Relaxed structures from a DFT study of N on O's site in amorphous Ga2O3

They can include metastable forms and reference structures, such as a clean host or a free molecule. Learned potentials proposed many of the starting structures, and made any amorphous part.

A periodic cell (Ga72NO107, charge -1), relaxed in HSE06:
180
Lattice="12.8193 0 0 0 12.8193 0 0 0 12.8193" pbc="T T T"
O 3.869 7.925 0.078
Ga 8.289 9.384 0.129
O 12.138 9.781 0.111
O 10.629 2.331 0.29
Ga 11.508 3.935 0.302
O 8.074 3.82 0.526
O 2.903 12.652 0.464
Ga 6.517 1.784 0.632
O 1.812 9.734 0.649
O 5.795 0.088 0.678
Ga 1.686 1.161 0.723
O 8.168 11.158 0.715
Ga 1.859 4.664 0.868
Ga 4.779 6.47 0.91
O 10.515 12.261 0.875
O 0.52 7.342 1.023
Ga 3.17 10.954 1.1
Ga 11.516 6.877 1.3
O 0.127 0.373 1.434
O 6.579 5.598 1.367
O 8.56 8.183 1.405
O 2.017 2.846 1.462
Ga 11.208 1.13 1.577
O 11.037 5.138 1.668
O 3.581 5.438 1.817
Ga 0.246 9.164 1.789
Ga 7.34 7.12 2.088
O 5.611 7.811 2.109
O 4.83 10.729 2.094
Ga 9.106 12.018 2.156
Ga 7.305 4.048 2.27
O 6.585 2.345 2.359
O 12.038 2.832 2.463
O 11.464 8.242 2.506
Ga 5.587 12.403 2.542
O 1.065 5.027 2.593
O 9.86 0.81 2.943
O 4.371 1.006 2.895
O 12.434 10.581 2.851
O 2.372 11.342 2.941
Ga 1.045 3.018 3.043
Ga 0.531 12.187 3.013
O 1.543 8.432 3.107
Ga 5.358 9.321 3.127
O 7.355 12.239 3.073
O 8.857 4.032 3.293
Ga 10.793 3.98 3.312
O 1.627 1.008 3.454
Ga 1.456 6.617 3.501
O 9.472 10.758 3.494
Ga 5.129 2.556 3.604
O 5.805 4.395 3.637
Ga 4.089 5.142 3.572
Ga 10.923 9.567 3.71
O 7.823 6.675 3.813
Ga 3.189 0.021 4.037
O 3.472 3.462 4.133
O 6.964 9.455 4.068
Ga 2.311 9.735 4.119
O 4.068 9.081 4.391
O 3.018 6.309 4.502
Ga 7.862 11.058 4.459
O 12.422 0.045 4.551
Ga 8.675 5.257 4.65
O 4.858 12.051 4.555
O 10.548 5.406 4.652
Ga 9.722 1.25 4.755
O 9.902 8.281 4.843
O 10.895 2.723 4.861
O 0.969 3.095 4.916
Ga 8.085 8.176 4.869
O 0.454 6.776 5.127
Ga 0.838 1.216 5.294
O 5.738 2.042 5.304
O 1.58 10.839 5.288
O 11.59 10.029 5.442
Ga 5.84 0.25 5.717
Ga 2.577 3.591 5.739
O 2.521 0.573 5.789
O 8.412 2.085 5.777
Ga 11.66 6.272 5.83
Ga 11.746 11.801 5.886
O 7.43 12.186 5.865
O 10.07 12.606 5.926
O 7.608 4.92 6.064
Ga 4.239 8.67 6.192
Ga 6.593 3.346 6.291
O 8.556 9.944 6.288
Ga 1.887 6.789 6.382
O 2.438 8.545 6.43
Ga 11.59 3.152 6.487
O 7.293 7.635 6.469
Ga 10.361 9.168 6.54
O 12.342 4.784 6.775
O 5.482 9.851 6.823
O 12.785 1.799 6.919
O 2.398 5.054 6.871
O 5.245 4.529 7.005
Ga 1.518 10.554 7.044
Ga 6.338 6.087 7.052
O 10.852 7.378 7.129
O 3.252 2.685 7.209
Ga 8.801 11.735 7.24
O 4.781 7.254 7.285
O 0.102 11.909 7.314
O 4.969 0.213 7.402
Ga 7.185 9.279 7.435
Ga 3.186 0.841 7.487
Ga 8.833 2.067 7.555
O 10.354 3.06 7.893
O 10.396 10.549 7.908
O 3.102 11.159 7.885
Ga 5.141 11.284 7.943
O 7.241 2.859 7.992
O 0.928 6.811 8.103
Ga 3.658 4.214 8.263
O 7.177 11.099 8.318
O 8.964 0.419 8.356
Ga 0.554 5.018 8.365
O 0.523 9.719 8.386
Ga 0.166 1.151 8.629
O 1.992 0.857 8.945
O 6.743 5.809 8.875
Ga 10.852 6.791 8.896
Ga 11.984 10.992 8.852
Ga 4.236 7.412 9.056
O 7.526 8.777 9.195
O 11.724 0.025 9.341
O 1.738 4.038 9.318
Ga 6.652 3.974 9.314
O 11.696 5.179 9.296
Ga 0.895 8.188 9.349
O 2.847 8.56 9.33
O 3.664 5.734 9.442
O 4.898 3.371 9.567
Ga 3.054 10.37 9.606
O 4.949 10.548 9.645
Ga 10.916 3.529 9.725
Ga 10.05 0.512 9.844
O 12.503 2.568 9.822
O 9.292 6.659 9.799
O 11.816 8.008 9.831
Ga 7.301 7.146 10.076
Ga 6.836 10.348 10.073
O 9.728 2.224 10.358
O 5.397 7.8 10.4
O 11.923 10.595 10.724
N 1.913 11.266 10.703
Ga 2.296 0.209 10.752
O 7.609 3.854 10.835
O 4.148 0.67 10.904
Ga 1.137 3.18 10.929
O 6.675 11.975 11.036
Ga 4.456 2.48 11.13
O 9.566 12.148 11.112
Ga 3.547 5.228 11.191
O 1.069 8.441 11.236
Ga 9.535 6.059 11.53
Ga 11.342 8.659 11.491
O 2.979 3.502 11.561
O 10.328 4.386 11.598
O 1.331 1.438 11.707
O 7.737 6.434 11.786
O 6.843 9.36 11.796
O 9.74 9.582 11.847
Ga 0.826 10.258 11.774
Ga 5.029 8.924 11.861
Ga 9.031 2.826 12.025
Ga 5.031 12.203 11.954
O 5.111 5.581 12.088
Ga 8.06 12.368 12.146
Ga 10.774 11.148 12.212
Ga 6.792 4.75 12.284
O 2.263 5.917 12.322
O 4.284 10.565 12.295
O 10.828 7.075 12.403
O 5.59 2.952 12.451
O 0.377 4.073 12.455
O 8.071 1.291 12.608
Ga 1.964 7.732 12.702
